Relaxed structures from a DFT study of a Si dangling bond (backed by three C) near the interface of SiO2 on 4H-SiC(11-20)

They can include metastable forms and reference structures, such as a clean host or a free molecule. Learned potentials proposed many of the starting structures, and made any amorphous part.

A reaction's end (C80H5O57Si106, charge +1), relaxed in r2SCAN:
248
Lattice="10.6618 0 0 0 10.0772 0 0.455 0.5969 26.1351" pbc="T T T"
C 8.106 2.119 0.514
Si 2.798 0.176 0.643
C 2.826 2.085 0.584
C 6.409 9.509 0.649
Si 8.125 0.222 0.701
Si 4.571 5.176 0.724
C 4.548 7.069 0.662
C 10.042 7.23 0.727
Si 6.343 7.599 0.672
C 1.089 9.52 0.731
Si 1.015 2.645 0.764
Si 6.333 2.73 0.772
C 0.933 4.541 0.769
C 6.338 4.599 0.81
Si 9.917 5.356 0.779
Si 1.163 7.677 0.887
Si 9.023 2.736 2.143
Si 0.13 0.18 2.223
Si 5.433 0.167 2.195
Si 3.694 2.676 2.195
C 3.681 4.556 2.239
C 7.268 7.111 2.22
Si 9.046 7.773 2.232
C 3.667 9.62 2.197
C 9.01 9.663 2.208
C 5.461 2.045 2.257
C 0.121 2.062 2.256
C 9.027 4.626 2.262
Si 1.906 5.166 2.289
Si 7.249 5.223 2.311
Si 3.711 7.712 2.26
C 1.976 7.039 2.361
C 2.792 2.064 3.74
C 8.134 2.094 3.716
C 6.357 9.619 3.723
Si 2.793 0.173 3.762
Si 8.129 0.203 3.759
Si 1.011 2.687 3.799
Si 6.352 2.689 3.792
C 1.015 4.568 3.814
C 6.348 4.578 3.811
Si 4.575 5.203 3.789
Si 9.908 5.218 3.809
C 4.608 7.104 3.774
C 9.911 7.121 3.777
Si 1.031 7.723 3.827
Si 6.376 7.734 3.773
C 1.022 9.614 3.759
Si 0.13 0.174 5.315
Si 5.461 0.173 5.296
C 0.128 2.064 5.324
C 5.463 2.065 5.315
Si 3.683 2.689 5.301
Si 9.017 2.699 5.299
C 3.686 4.578 5.317
C 9.017 4.586 5.329
Si 1.911 5.207 5.344
Si 7.241 5.213 5.342
C 1.919 7.104 5.344
C 7.251 7.109 5.309
Si 3.696 7.728 5.317
Si 9.021 7.739 5.32
C 3.686 9.617 5.292
C 9.011 9.63 5.294
Si 2.796 0.173 6.846
Si 8.126 0.178 6.845
C 2.794 2.067 6.835
C 8.126 2.072 6.837
C 4.583 7.105 6.843
C 1.018 9.62 6.849
C 6.35 9.62 6.832
Si 1.017 2.691 6.87
Si 6.349 2.692 6.863
C 1.021 4.58 6.872
C 6.352 4.581 6.867
Si 4.577 5.21 6.862
Si 9.909 5.215 6.868
C 9.911 7.112 6.852
Si 1.026 7.732 6.875
Si 6.357 7.732 6.851
C 5.458 2.068 8.396
C 10.788 2.07 8.407
Si 3.68 2.69 8.384
Si 9.012 2.695 8.392
C 3.688 4.578 8.393
C 9.02 4.583 8.394
Si 1.914 5.211 8.412
Si 7.245 5.213 8.405
C 1.916 7.108 8.4
C 7.248 7.108 8.382
Si 3.692 7.729 8.384
Si 9.023 7.734 8.394
C 3.683 9.617 8.379
C 9.012 9.623 8.381
Si 5.459 10.251 8.386
Si 10.789 10.254 8.398
C 2.787 2.062 9.909
C 8.119 2.07 9.928
Si 6.343 2.692 9.947
C 1.027 4.581 9.948
C 6.358 4.58 9.939
Si 4.582 5.208 9.936
Si 9.915 5.214 9.931
C 4.589 7.102 9.905
C 9.92 7.109 9.924
Si 1.029 7.734 9.94
Si 6.363 7.732 9.922
C 1.011 9.626 9.936
C 6.344 9.622 9.922
Si 2.789 10.247 9.926
Si 8.122 10.252 9.926
Si 1.013 2.694 9.959
Si 3.667 2.684 11.446
C 7.277 7.109 11.448
Si 3.701 7.717 11.438
C 5.444 2.071 11.488
C 10.772 2.085 11.518
Si 9.002 2.696 11.471
C 3.694 4.566 11.469
C 9.032 4.584 11.463
Si 1.927 5.214 11.488
Si 7.255 5.212 11.475
C 1.926 7.108 11.466
Si 9.048 7.74 11.468
C 3.676 9.607 11.462
C 9.005 9.626 11.46
Si 5.441 10.256 11.466
Si 10.78 10.263 11.485
C 2.735 2.039 12.924
C 4.647 7.04 12.908
C 8.083 2.052 13.002
Si 6.329 2.692 13.049
C 6.376 4.575 13.029
Si 4.595 5.163 13.015
Si 9.947 5.235 12.981
C 9.95 7.118 13.011
Si 1.07 7.748 13.02
Si 6.381 7.744 12.963
C 0.996 9.624 13.02
C 6.303 9.634 12.997
Si 2.763 10.237 13
Si 8.082 10.232 12.997
Si 1.017 2.729 13.075
C 1.078 4.626 13.059
Si 3.854 7.684 14.407
Si 3.564 2.597 14.452
Si 8.971 2.735 14.452
C 9.034 4.614 14.49
Si 7.284 5.304 14.508
C 2.071 7.21 14.539
C 7.259 7.164 14.51
Si 9.018 7.707 14.54
C 3.72 9.526 14.49
C 8.985 9.562 14.478
Si 10.695 10.221 14.526
C 5.354 2.044 14.578
C 10.716 2.039 14.599
C 3.721 4.502 14.601
Si 1.988 5.33 14.612
Si 5.447 10.226 14.593
H 8.492 9.94 15.381
H 2.863 2.083 15.644
O 4.753 7.262 15.745
O 0.957 5.058 15.841
O 3.057 9.482 15.817
O 6.196 9.467 15.85
O 5.464 2.699 15.893
O 6.432 5.012 15.873
Si 10.012 5.317 15.929
O 9.697 6.928 15.866
O 0.556 9.466 15.88
O 8.44 2.343 15.973
O 0.331 2.432 16.01
Si 4.984 4.292 15.999
Si 6.29 7.819 15.979
Si 1.782 8.409 15.966
Si 9.672 2.807 16.951
O 9.595 4.426 17.235
O 4.354 4.625 17.441
O 6.931 7.483 17.439
O 1.672 7.598 17.351
O 9.658 2.06 18.353
Si 1.752 7.784 18.945
Si 7.172 8.128 18.914
Si 4.559 4.267 18.99
O 8.625 8.864 18.965
O 3.338 8 19.222
O 5.874 9.077 19.159
O 4.043 2.78 19.274
O 0.663 8.924 19.349
O 6.125 4.322 19.37
O 3.675 10.403 19.631
O 1.408 6.473 19.845
Si 9.309 2.096 19.921
O 3.743 5.274 19.932
Si 4.417 9.014 19.85
Si 9.859 9.2 19.98
Si 3.3 1.738 20.223
O 1.716 2.024 20.233
O 7.756 2.425 20.193
O 7.199 7.095 20.156
O 9.693 0.644 20.476
O 10.156 3.193 20.749
Si 6.885 3.695 20.651
Si 2.462 5.699 20.809
Si 0.986 2.985 21.306
O 7.757 4.862 21.331
O 1.721 4.415 21.437
O 9.757 8.369 21.361
O 4.617 8.647 21.417
Si 7.185 6.344 21.584
O 3.719 1.785 21.789
O 5.824 3.262 21.78
O 3.028 6.61 22.035
O 5.672 6.349 22.179
Si 4.424 7.361 22.375
Si 4.988 2.225 22.651
O 8.121 6.991 22.74
O 1.02 2.289 22.785
Si 9.025 8.321 22.781
O 5.893 0.922 22.983
O 8.017 9.569 23.071
Si 7.253 0.681 23.795
O 8.092 2.031 23.935
O 4.436 7.907 23.907
O 10.051 3.778 24.04
O 10.141 8.283 23.955
O 4.532 2.852 24.06
Si 0.87 3.133 24.151
O 2.236 4.022 24.332
O 7.591 4.556 24.431
Si 8.664 3.325 24.753
Si 3.639 3.665 25.121
H 5.397 10.377 25.267
O 6.432 10.459 25.336
Si 3.972 8.303 25.383
Si 10.285 8.982 25.396
O 4.327 5.092 25.525
Si 7.764 5.795 25.497
O 7.443 7.422 25.46
O 0.934 9.982 25.525
O 3.996 10.004 25.497
O 9.093 10.097 25.494
O 0.764 2.461 25.628
H 6.022 2.875 25.743
O 9.374 5.65 25.674
O 2.464 7.786 25.681
H 1.914 5.532 26.032

A reaction's end (C80H5O57Si106, charge +1), relaxed in r2SCAN:
248
Lattice="10.6618 0 0 0 10.0772 0 0.455 0.5969 26.1351" pbc="T T T"
C 8.113 2.11 0.509
Si 2.806 0.154 0.614
C 2.826 2.082 0.566
Si 6.332 7.632 0.648
C 6.419 9.536 0.626
Si 8.131 0.195 0.725
Si 4.555 5.196 0.719
C 4.547 7.078 0.653
C 10.049 7.227 0.731
C 1.087 9.518 0.748
Si 1.016 2.64 0.754
C 0.934 4.536 0.768
C 6.336 4.6 0.798
Si 9.923 5.36 0.773
Si 6.46 2.784 0.919
Si 1.175 7.672 0.883
Si 5.452 0.134 2.176
Si 0.136 0.171 2.226
C 5.461 2.036 2.225
Si 3.682 2.679 2.175
Si 9.049 2.74 2.162
C 3.684 4.556 2.234
C 7.266 7.121 2.206
Si 9.053 7.773 2.232
C 3.678 9.623 2.191
C 9.024 9.661 2.231
C 0.13 2.057 2.252
C 9.031 4.628 2.26
Si 1.907 5.169 2.287
Si 7.259 5.243 2.317
Si 3.717 7.715 2.251
C 1.982 7.038 2.366
C 2.802 2.063 3.729
C 8.137 2.092 3.716
C 6.361 9.621 3.727
Si 2.804 0.169 3.752
Si 8.135 0.195 3.766
Si 1.019 2.686 3.796
Si 6.359 2.692 3.799
C 1.019 4.566 3.813
C 6.351 4.579 3.804
Si 4.575 5.206 3.786
Si 9.915 5.221 3.811
C 4.612 7.104 3.771
C 9.916 7.12 3.779
Si 1.038 7.723 3.826
Si 6.378 7.735 3.769
C 1.032 9.613 3.762
Si 0.138 0.171 5.314
Si 5.466 0.167 5.295
C 0.134 2.063 5.32
C 5.464 2.062 5.306
Si 3.685 2.689 5.295
Si 9.024 2.699 5.302
C 3.69 4.577 5.314
C 9.021 4.585 5.327
Si 1.914 5.208 5.343
Si 7.246 5.214 5.342
C 1.923 7.103 5.346
C 7.255 7.109 5.305
Si 3.7 7.728 5.315
Si 9.027 7.738 5.321
C 3.691 9.617 5.291
C 9.017 9.629 5.299
Si 2.801 0.171 6.844
Si 8.131 0.176 6.848
C 2.799 2.066 6.83
C 8.129 2.071 6.835
C 4.586 7.104 6.842
Si 6.36 7.731 6.85
C 6.354 9.62 6.832
Si 1.021 2.69 6.869
Si 6.353 2.692 6.861
C 1.025 4.578 6.87
C 6.355 4.579 6.864
Si 4.58 5.21 6.861
Si 9.913 5.214 6.868
C 9.915 7.11 6.853
Si 1.031 7.731 6.875
C 1.023 9.619 6.85
C 5.462 2.066 8.391
C 10.791 2.069 8.405
Si 3.684 2.689 8.382
Si 9.017 2.694 8.393
C 3.692 4.577 8.391
C 9.023 4.582 8.393
Si 1.917 5.21 8.412
Si 7.248 5.212 8.404
C 1.92 7.106 8.401
C 7.251 7.107 8.381
Si 3.696 7.728 8.384
Si 9.026 7.733 8.395
C 3.687 9.616 8.378
C 9.016 9.622 8.382
Si 5.462 10.249 8.386
Si 10.793 10.252 8.399
C 2.79 2.061 9.906
C 8.122 2.069 9.926
Si 6.347 2.69 9.945
C 1.031 4.58 9.947
C 6.361 4.579 9.937
Si 4.585 5.207 9.935
Si 9.918 5.213 9.932
C 4.592 7.101 9.904
C 9.923 7.108 9.924
Si 1.033 7.733 9.941
Si 6.366 7.731 9.922
C 1.014 9.625 9.935
C 6.347 9.62 9.922
Si 2.793 10.245 9.926
Si 8.125 10.251 9.927
Si 1.016 2.693 9.958
Si 3.67 2.683 11.444
C 7.28 7.108 11.447
Si 3.704 7.716 11.439
C 5.447 2.069 11.485
C 10.775 2.083 11.516
Si 9.005 2.695 11.47
C 3.697 4.565 11.467
C 9.035 4.582 11.461
Si 1.931 5.213 11.488
Si 7.258 5.21 11.474
C 1.929 7.107 11.466
Si 9.05 7.738 11.469
C 3.679 9.606 11.461
C 9.008 9.625 11.46
Si 5.443 10.254 11.466
Si 10.784 10.261 11.485
C 2.737 2.038 12.922
C 4.648 7.039 12.909
C 8.085 2.05 12.999
Si 6.332 2.691 13.048
C 6.379 4.574 13.027
Si 4.598 5.162 13.015
Si 9.95 5.234 12.981
C 9.953 7.117 13.011
Si 1.072 7.746 13.023
Si 6.383 7.742 12.963
C 0.999 9.623 13.019
C 6.305 9.633 12.997
Si 2.765 10.235 13.001
Si 8.084 10.23 12.997
Si 1.02 2.728 13.073
C 1.081 4.625 13.058
Si 8.973 2.734 14.45
Si 3.856 7.682 14.41
Si 3.567 2.595 14.45
C 9.037 4.613 14.488
Si 7.287 5.302 14.508
C 2.073 7.209 14.543
C 7.261 7.162 14.509
Si 9.02 7.705 14.54
C 3.721 9.524 14.493
C 8.987 9.561 14.477
Si 10.696 10.221 14.524
C 5.356 2.041 14.577
C 10.719 2.039 14.596
C 3.724 4.5 14.599
Si 1.991 5.328 14.612
Si 5.449 10.223 14.595
H 8.494 9.939 15.381
H 2.865 2.08 15.641
O 4.757 7.259 15.746
O 0.96 5.056 15.84
O 3.06 9.479 15.82
O 6.199 9.464 15.85
O 5.467 2.696 15.891
O 6.434 5.009 15.871
Si 10.014 5.315 15.929
O 9.7 6.926 15.865
O 0.559 9.469 15.877
O 8.442 2.341 15.969
O 0.332 2.431 16.006
Si 4.986 4.289 15.999
Si 6.293 7.816 15.982
Si 1.782 8.409 15.972
Si 9.674 2.804 16.949
O 9.595 4.423 17.232
O 4.351 4.621 17.436
O 6.937 7.476 17.44
O 1.653 7.608 17.36
O 9.662 2.055 18.348
Si 7.166 8.118 18.919
Si 4.552 4.283 18.991
Si 1.727 7.79 18.958
O 8.609 8.872 18.974
O 3.307 8.025 19.232
O 5.86 9.053 19.154
O 4.017 2.809 19.297
O 6.12 4.334 19.367
O 0.633 8.92 19.373
O 3.709 10.425 19.633
O 1.391 6.472 19.849
Si 9.303 2.105 19.916
O 3.743 5.314 19.911
Si 4.409 9.016 19.857
Si 9.831 9.209 20.003
Si 3.298 1.743 20.238
O 1.707 1.997 20.236
O 7.751 2.439 20.171
O 7.204 7.086 20.163
O 9.681 0.659 20.484
Si 6.874 3.697 20.647
O 10.156 3.205 20.735
Si 2.459 5.703 20.802
Si 0.984 2.979 21.293
O 7.747 4.855 21.343
O 1.741 4.398 21.416
O 9.703 8.398 21.392
O 4.606 8.643 21.421
Si 7.179 6.34 21.592
O 3.703 1.786 21.808
O 5.803 3.257 21.76
O 3.018 6.605 22.036
O 5.661 6.343 22.174
Si 4.414 7.358 22.38
Si 4.99 2.215 22.652
O 1.004 2.291 22.778
O 8.11 6.978 22.76
Si 8.982 8.335 22.821
O 5.902 0.942 23.002
O 7.968 9.55 23.172
Si 7.207 0.677 23.907
O 8.103 2.036 23.91
O 4.426 7.883 23.912
O 4.541 2.904 24.047
O 10.051 3.805 24.028
O 10.131 8.276 23.967
Si 0.859 3.136 24.138
O 2.216 4.04 24.317
O 7.57 4.54 24.444
Si 8.67 3.316 24.716
Si 3.607 3.677 25.102
Si 3.96 8.345 25.369
Si 10.308 8.982 25.398
O 6.489 10.637 25.421
H 6.051 3.142 25.512
O 4.345 5.074 25.524
Si 7.772 5.804 25.48
O 7.436 7.418 25.455
O 0.968 9.964 25.523
O 3.892 9.987 25.48
O 9.147 10.117 25.525
O 0.754 2.466 25.617
H 6.119 2.376 25.702
O 9.373 5.646 25.672
O 2.471 7.744 25.697
H 1.913 5.536 26.034

A reaction's end (C80H5O57Si106, charge +1), relaxed in r2SCAN:
248
Lattice="10.6618 0 0 0 10.0772 0 0.455 0.5969 26.1351" pbc="T T T"
C 8.115 2.108 0.532
Si 2.803 0.148 0.62
C 2.827 2.074 0.581
C 6.413 9.532 0.622
Si 8.121 0.191 0.726
Si 4.558 5.197 0.723
C 4.548 7.082 0.657
C 10.035 7.208 0.716
Si 6.327 7.648 0.688
Si 1.023 2.628 0.764
Si 6.335 2.721 0.777
C 0.928 4.524 0.758
C 6.335 4.598 0.794
Si 9.916 5.339 0.768
C 1.082 9.507 0.751
Si 1.169 7.661 0.877
Si 0.129 0.166 2.226
Si 5.443 0.153 2.171
C 5.463 2.043 2.25
Si 3.693 2.669 2.187
Si 9.034 2.73 2.159
C 3.68 4.553 2.232
C 7.265 7.109 2.22
Si 9.046 7.765 2.232
C 3.672 9.617 2.192
C 9.016 9.653 2.228
C 0.124 2.052 2.256
C 9.025 4.621 2.255
Si 1.904 5.162 2.284
Si 7.249 5.228 2.314
Si 3.711 7.714 2.255
C 1.975 7.031 2.362
C 2.796 2.06 3.736
C 8.134 2.087 3.716
C 6.355 9.618 3.723
Si 2.799 0.167 3.753
Si 8.127 0.192 3.765
Si 1.015 2.679 3.798
Si 6.352 2.683 3.788
C 1.015 4.561 3.81
C 6.345 4.573 3.803
Si 4.572 5.202 3.785
Si 9.911 5.215 3.806
C 4.607 7.1 3.772
C 9.913 7.114 3.777
Si 1.034 7.719 3.824
Si 6.374 7.734 3.774
C 1.027 9.608 3.761
Si 0.133 0.168 5.314
Si 5.462 0.168 5.292
C 0.129 2.059 5.322
C 5.464 2.061 5.311
Si 3.685 2.684 5.297
Si 9.019 2.694 5.299
C 3.686 4.574 5.314
C 9.017 4.581 5.324
Si 1.911 5.204 5.341
Si 7.241 5.21 5.338
C 1.919 7.099 5.344
C 7.251 7.106 5.308
Si 3.696 7.725 5.315
Si 9.022 7.734 5.32
C 3.687 9.614 5.291
C 9.013 9.625 5.298
Si 2.798 0.169 6.843
Si 8.127 0.174 6.846
C 2.796 2.064 6.833
C 8.126 2.068 6.836
C 4.583 7.102 6.842
Si 6.357 7.729 6.85
C 1.02 9.617 6.85
C 6.351 9.617 6.832
Si 1.018 2.688 6.868
Si 6.349 2.688 6.86
C 1.022 4.576 6.869
C 6.352 4.577 6.863
Si 4.577 5.208 6.859
Si 9.909 5.211 6.865
C 9.912 7.108 6.851
Si 1.027 7.729 6.873
C 5.459 2.065 8.394
C 10.788 2.067 8.406
Si 3.681 2.687 8.382
Si 9.013 2.692 8.391
C 3.689 4.576 8.392
C 9.02 4.58 8.392
Si 1.914 5.209 8.41
Si 7.245 5.211 8.401
C 1.917 7.105 8.4
C 7.248 7.106 8.381
Si 3.693 7.727 8.383
Si 9.023 7.732 8.393
C 3.683 9.615 8.378
C 9.013 9.62 8.382
Si 5.459 10.248 8.384
Si 10.79 10.251 8.397
C 2.787 2.061 9.908
C 8.12 2.068 9.926
Si 6.344 2.69 9.944
C 1.028 4.58 9.947
C 6.359 4.579 9.937
Si 4.583 5.207 9.934
Si 9.915 5.212 9.93
C 4.589 7.1 9.904
C 9.92 7.107 9.924
Si 1.03 7.732 9.939
Si 6.363 7.731 9.921
C 1.012 9.624 9.935
C 6.345 9.62 9.921
Si 2.79 10.245 9.924
Si 8.122 10.25 9.925
Si 1.013 2.692 9.957
Si 3.667 2.683 11.444
C 7.277 7.108 11.447
Si 3.701 7.716 11.437
C 5.444 2.07 11.486
C 10.773 2.084 11.517
Si 9.002 2.695 11.469
C 3.695 4.565 11.468
C 9.033 4.583 11.461
Si 1.928 5.213 11.487
Si 7.255 5.211 11.472
C 1.926 7.107 11.466
Si 9.048 7.739 11.467
C 3.676 9.607 11.461
C 9.005 9.625 11.46
Si 5.441 10.255 11.463
Si 10.781 10.262 11.483
C 2.735 2.039 12.923
C 4.646 7.04 12.907
C 8.083 2.052 13
Si 6.329 2.693 13.047
C 6.376 4.575 13.028
Si 4.595 5.164 13.015
Si 9.948 5.235 12.98
C 9.95 7.118 13.011
Si 1.07 7.748 13.02
Si 6.381 7.744 12.961
C 0.996 9.624 13.019
C 6.303 9.634 12.995
Si 2.763 10.237 12.999
Si 8.082 10.232 12.995
Si 1.017 2.729 13.071
C 1.079 4.626 13.059
Si 8.972 2.735 14.449
Si 3.853 7.685 14.406
Si 3.565 2.598 14.451
C 9.035 4.615 14.488
Si 7.285 5.305 14.506
C 2.071 7.211 14.541
C 7.259 7.165 14.509
Si 9.018 7.708 14.538
C 3.72 9.527 14.489
C 8.985 9.563 14.477
Si 10.695 10.221 14.524
C 5.354 2.045 14.576
C 10.717 2.04 14.595
C 3.722 4.503 14.603
Si 1.989 5.331 14.611
Si 5.446 10.228 14.589
H 8.492 9.942 15.38
H 2.865 2.084 15.644
O 4.753 7.265 15.744
O 0.958 5.061 15.841
O 3.058 9.485 15.817
O 6.196 9.471 15.846
O 5.471 2.7 15.89
O 6.435 5.016 15.874
Si 10.012 5.318 15.927
O 9.697 6.929 15.866
O 0.557 9.469 15.879
O 8.443 2.344 15.971
O 0.334 2.435 16.004
Si 4.989 4.291 15.998
Si 6.288 7.824 15.975
Si 1.783 8.413 15.967
Si 9.677 2.809 16.946
O 9.596 4.427 17.233
O 4.372 4.621 17.448
O 6.926 7.498 17.44
O 1.671 7.609 17.357
O 9.67 2.061 18.347
Si 7.154 8.163 18.905
Si 4.558 4.242 18.993
Si 1.743 7.786 18.952
O 8.609 8.891 18.969
O 5.848 9.107 19.142
O 4.133 2.714 19.235
O 3.334 7.982 19.235
O 6.105 4.366 19.433
O 0.648 8.922 19.358
O 3.614 10.374 19.708
O 1.39 6.476 19.849
Si 9.31 2.106 19.912
O 3.67 5.183 19.934
Si 4.407 9.005 19.866
Si 9.846 9.212 19.988
Si 3.323 1.758 20.224
O 1.754 2.113 20.21
O 7.759 2.458 20.166
O 7.169 7.129 20.152
O 9.699 0.661 20.476
O 10.151 3.201 20.747
Si 6.908 3.72 20.674
Si 2.43 5.695 20.82
Si 0.981 3.01 21.307
O 7.785 4.901 21.337
O 9.723 8.39 21.372
O 4.657 8.611 21.416
O 1.654 4.46 21.5
Si 7.186 6.381 21.571
O 3.753 1.875 21.78
O 5.929 3.288 21.884
O 3.038 6.606 22.022
O 5.681 6.313 22.199
Si 4.432 7.344 22.39
Si 5.028 2.217 22.675
O 8.097 7.023 22.75
O 1.022 2.273 22.77
Si 9 8.364 22.802
O 5.891 0.905 22.987
O 8.016 9.602 23.124
Si 7.181 0.646 23.924
O 8.037 2.05 23.945
H 6.84 4.359 23.855
O 4.433 7.874 23.915
O 10.06 3.743 24.046
O 10.136 8.28 23.958
O 4.594 2.916 24.059
Si 0.898 3.104 24.144
O 2.255 3.994 24.325
O 7.637 4.587 24.367
Si 8.752 3.195 24.817
Si 3.653 3.654 25.133
Si 3.962 8.347 25.374
Si 10.304 8.981 25.396
O 6.473 10.472 25.385
O 4.341 5.088 25.52
O 7.463 7.463 25.474
O 0.968 9.953 25.521
O 3.871 9.986 25.474
O 9.15 10.124 25.52
O 0.766 2.442 25.623
Si 7.765 5.868 25.553
H 6.058 2.898 25.717
O 9.347 5.587 25.659
O 2.474 7.735 25.694
H 1.913 5.521 26.026

A reaction's end (C80H5O57Si106, charge +1), relaxed in r2SCAN:
248
Lattice="10.6618 0 0 0 10.0772 0 0.455 0.5969 26.1351" pbc="T T T"
C 8.097 2.111 0.525
Si 2.806 0.135 0.614
C 2.846 2.074 0.555
C 6.417 9.518 0.646
Si 8.117 0.205 0.727
C 4.55 7.088 0.675
C 10.038 7.215 0.722
Si 6.341 7.626 0.683
C 1.08 9.511 0.745
Si 1.016 2.631 0.762
Si 6.334 2.723 0.808
C 0.929 4.525 0.753
C 6.325 4.594 0.824
Si 4.573 5.215 0.763
Si 9.905 5.345 0.769
Si 1.167 7.663 0.878
Si 9.024 2.727 2.145
Si 5.447 0.143 2.185
Si 0.129 0.163 2.227
Si 3.705 2.667 2.199
C 3.678 4.549 2.246
C 7.27 7.102 2.227
Si 9.046 7.764 2.235
C 3.67 9.618 2.192
C 9.018 9.653 2.227
C 5.462 2.032 2.274
C 0.127 2.05 2.252
C 9.027 4.617 2.26
Si 1.903 5.161 2.288
Si 7.25 5.222 2.32
Si 3.711 7.715 2.262
C 1.974 7.031 2.363
C 2.793 2.055 3.734
C 8.137 2.083 3.718
C 6.358 9.61 3.733
Si 2.798 0.163 3.754
Si 8.13 0.188 3.766
Si 1.013 2.677 3.797
Si 6.355 2.678 3.801
C 1.014 4.557 3.811
C 6.348 4.568 3.816
Si 4.576 5.197 3.797
Si 9.909 5.209 3.808
C 4.608 7.096 3.777
C 9.914 7.11 3.78
Si 1.034 7.714 3.827
Si 6.378 7.727 3.777
C 1.027 9.604 3.762
Si 0.134 0.161 5.314
Si 5.465 0.16 5.298
C 0.13 2.052 5.321
C 5.465 2.053 5.32
Si 3.687 2.678 5.299
Si 9.02 2.688 5.299
C 3.686 4.567 5.32
C 9.019 4.574 5.328
Si 1.912 5.197 5.342
Si 7.244 5.203 5.345
C 1.921 7.092 5.345
C 7.253 7.098 5.313
Si 3.698 7.719 5.317
Si 9.024 7.727 5.322
C 3.689 9.608 5.291
C 9.015 9.618 5.3
Si 2.799 0.16 6.843
Si 8.129 0.165 6.848
C 2.797 2.054 6.832
C 8.128 2.059 6.837
C 4.585 7.093 6.844
C 1.022 9.608 6.849
C 6.353 9.608 6.836
Si 1.02 2.679 6.866
Si 6.351 2.679 6.865
C 1.024 4.567 6.87
C 6.354 4.568 6.869
Si 4.58 5.199 6.862
Si 9.911 5.202 6.867
C 9.915 7.098 6.853
Si 1.029 7.719 6.874
Si 6.36 7.72 6.852
C 5.461 2.054 8.397
C 10.791 2.056 8.402
Si 3.684 2.676 8.38
Si 9.016 2.681 8.391
C 3.691 4.565 8.392
C 9.023 4.569 8.394
Si 1.917 5.198 8.409
Si 7.248 5.2 8.404
C 1.92 7.094 8.401
C 7.252 7.094 8.383
Si 3.696 7.716 8.383
Si 9.026 7.721 8.395
C 3.686 9.604 8.378
C 9.016 9.609 8.382
Si 5.462 10.237 8.386
Si 10.793 10.24 8.395
C 2.79 2.047 9.904
C 8.122 2.055 9.926
Si 6.347 2.677 9.945
C 1.031 4.566 9.945
C 6.362 4.566 9.939
Si 4.586 5.194 9.932
Si 9.918 5.199 9.93
C 4.592 7.087 9.904
C 9.923 7.094 9.925
Si 1.033 7.719 9.939
Si 6.367 7.718 9.922
C 1.015 9.61 9.933
C 6.348 9.607 9.923
Si 2.793 10.232 9.923
Si 8.125 10.237 9.925
Si 1.016 2.679 9.95
Si 3.673 2.668 11.438
C 7.28 7.093 11.448
Si 3.705 7.702 11.435
C 5.449 2.055 11.487
C 10.776 2.068 11.505
Si 9.006 2.68 11.468
C 3.698 4.55 11.463
C 9.036 4.567 11.463
Si 1.932 5.199 11.484
Si 7.259 5.196 11.473
C 1.93 7.092 11.466
Si 9.051 7.723 11.468
C 3.68 9.591 11.46
C 9.009 9.61 11.46
Si 5.445 10.24 11.464
Si 10.785 10.246 11.478
C 2.741 2.021 12.914
C 4.648 7.024 12.906
C 8.087 2.034 13.001
Si 1.024 2.712 13.05
Si 6.333 2.675 13.047
C 6.38 4.558 13.027
Si 4.598 5.147 13.007
Si 9.951 5.218 12.981
C 9.953 7.1 13.014
Si 1.073 7.731 13.021
Si 6.384 7.726 12.96
C 1.002 9.605 13.012
C 6.307 9.617 12.997
Si 2.768 10.22 12.996
Si 8.086 10.214 12.995
C 1.082 4.61 13.055
Si 3.568 2.578 14.441
Si 8.984 2.714 14.446
Si 3.854 7.668 14.405
C 9.039 4.595 14.494
Si 7.288 5.285 14.507
C 7.262 7.144 14.507
C 2.072 7.197 14.548
Si 9.021 7.689 14.541
C 3.723 9.511 14.491
C 8.99 9.545 14.476
Si 10.701 10.204 14.51
C 5.358 2.026 14.577
C 10.732 2.024 14.559
C 3.723 4.483 14.586
Si 1.992 5.315 14.607
Si 5.452 10.206 14.594
H 8.502 9.926 15.381
H 2.873 2.064 15.636
O 4.752 7.241 15.741
O 0.966 5.057 15.843
O 6.2 9.442 15.85
O 3.066 9.468 15.822
O 0.392 2.436 15.947
O 5.467 2.685 15.891
O 6.431 4.994 15.872
Si 10.018 5.3 15.931
O 9.695 6.909 15.873
O 0.565 9.465 15.871
O 8.497 2.304 15.98
Si 4.98 4.278 15.98
Si 6.289 7.793 15.972
Si 1.785 8.404 15.976
Si 9.757 2.776 16.919
O 9.629 4.387 17.235
O 4.309 4.628 17.4
O 6.923 7.431 17.431
O 1.66 7.637 17.39
O 9.872 1.988 18.295
Si 7.123 8.096 18.901
Si 4.495 4.398 18.97
Si 1.663 7.906 18.977
O 8.544 8.877 18.96
O 5.814 9.021 19.104
O 6.061 4.452 19.342
O 3.187 8.313 19.299
O 0.531 9.006 19.335
O 3.913 2.969 19.38
Si 9.349 2.128 19.806
O 7.812 2.587 19.827
O 3.708 5.5 19.829
O 4.021 0.529 19.924
O 1.359 6.6 19.904
Si 4.44 9.077 19.931
Si 9.741 9.247 19.997
O 7.147 7.1 20.174
O 1.716 1.924 20.301
Si 3.319 1.863 20.354
O 9.547 0.694 20.481
Si 6.944 3.752 20.488
O 10.166 3.219 20.672
Si 2.433 5.766 20.786
Si 0.971 2.988 21.273
O 1.751 4.403 21.32
O 7.779 4.873 21.28
O 9.652 8.429 21.382
O 4.683 8.555 21.44
O 5.998 3.111 21.624
Si 7.168 6.334 21.589
O 3.654 2.076 21.952
O 3.016 6.578 22.072
O 5.657 6.24 22.206
Si 4.433 7.295 22.414
Si 5.094 2.258 22.586
O 0.954 2.314 22.756
O 8.081 6.99 22.753
Si 8.94 8.359 22.818
O 5.8 0.942 23.103
O 7.914 9.572 23.139
O 8.019 2.036 23.936
O 4.841 3.308 23.945
O 4.448 7.842 23.934
Si 7.162 0.65 23.969
O 10.095 8.297 23.955
Si 0.846 3.111 24.144
H 5.671 3.831 24.115
O 10.025 3.765 24.06
O 2.298 3.919 24.258
O 7.523 4.535 24.446
Si 8.634 3.29 24.77
Si 3.63 3.73 25.174
Si 3.968 8.333 25.384
Si 10.285 8.983 25.399
O 6.455 10.478 25.425
Si 7.743 5.798 25.515
O 7.436 7.418 25.474
O 0.953 9.957 25.521
O 3.869 9.977 25.464
O 9.128 10.123 25.517
O 0.772 2.453 25.619
O 4.304 5.148 25.552
O 9.349 5.622 25.667
O 2.473 7.735 25.695
H 5.999 2.852 25.801
H 1.907 5.539 26.024
